Relaxed point defects in Y4O3N2 (Cmcm)

Each is one defect in a periodic cell, named by the atoms that it adds and removes. Nearby atoms may have rearranged, and its site needn't be the most stable one. Unless it was free, the lattice is the bulk crystal's, which may come from another functional.

One N vacancy (N19O30Y40), relaxed in r2SCAN:
89
Lattice="-8.3187 -5.6176 0 16.6375 0 0 0 0 13.714" pbc="T T T"
Y 0 -0.001 -0.001
Y 6.651 -0.001 0.009
Y 9.987 -0.001 0.009
N -3.329 -4.055 0.69
N 3.329 -4.055 0.69
N 6.655 -4.053 0.685
N 9.982 -4.053 0.685
N 0 -4.048 0.675
Y -1.663 -2.665 1.493
Y 1.663 -2.665 1.493
Y 4.992 -2.659 1.501
Y 8.319 -2.651 1.483
Y 11.646 -2.659 1.501
O 0 -1.016 2.067
O 3.318 -1.004 2.072
O 6.655 -1.008 2.088
O 9.983 -1.008 2.088
O 13.319 -1.004 2.072
Y -6.648 -5.394 3.379
Y -3.332 -5.362 3.411
Y 0 -5.367 3.445
Y 3.332 -5.362 3.411
Y 6.648 -5.394 3.379
O -5 -3.854 3.439
O -1.667 -3.853 3.431
O 1.667 -3.853 3.431
O 5 -3.854 3.439
O 8.319 -3.877 3.404
O 0 -0.994 4.782
O 3.329 -1 4.783
O 6.683 -1.022 4.813
O 9.954 -1.022 4.813
O 13.308 -1 4.783
Y 8.319 -2.708 5.259
Y -1.659 -2.637 5.349
Y 1.659 -2.637 5.349
Y 4.998 -2.648 5.367
Y 11.64 -2.648 5.367
N -3.317 -4.053 6.185
N 0 -4.055 6.173
N 3.317 -4.053 6.185
N 6.668 -4.005 6.222
N 9.97 -4.005 6.222
Y -1.712 -5.573 6.836
Y 1.712 -5.573 6.836
Y -5.005 -5.617 6.852
Y 5.005 -5.617 6.852
Y 8.319 -5.606 6.875
N -1.664 -1.566 7.527
N 1.664 -1.566 7.527
N 5.003 -1.56 7.551
N 11.634 -1.56 7.551
Y 0 -2.971 8.351
Y 6.596 -3.01 8.399
Y 10.041 -3.01 8.399
Y -3.307 -2.947 8.362
Y 3.307 -2.947 8.362
O -5.008 -4.593 8.926
O -1.675 -4.613 8.924
O 1.675 -4.613 8.924
O 5.008 -4.593 8.926
O 8.319 -4.594 8.943
O 0 -1.775 10.285
O 3.333 -1.762 10.287
O 6.668 -1.767 10.271
O 9.969 -1.767 10.271
O 13.305 -1.762 10.287
Y 1.661 -0.263 10.329
Y 14.977 -0.263 10.329
Y 5 -0.247 10.274
Y 11.637 -0.247 10.274
Y 8.319 -0.228 10.375
O -4.994 -4.613 11.636
O -1.671 -4.616 11.645
O 1.671 -4.616 11.645
O 4.994 -4.613 11.636
O 8.319 -4.619 11.647
Y -3.332 -2.966 12.215
Y 0 -2.96 12.222
Y 3.332 -2.966 12.215
Y 6.653 -2.962 12.217
Y 9.984 -2.962 12.217
N -1.666 -1.566 13.018
N 1.666 -1.566 13.018
N 4.995 -1.576 13.04
N 8.319 -1.56 13.019
N 11.643 -1.576 13.04
Y 3.329 -0.004 13.708
Y 13.309 -0.004 13.708
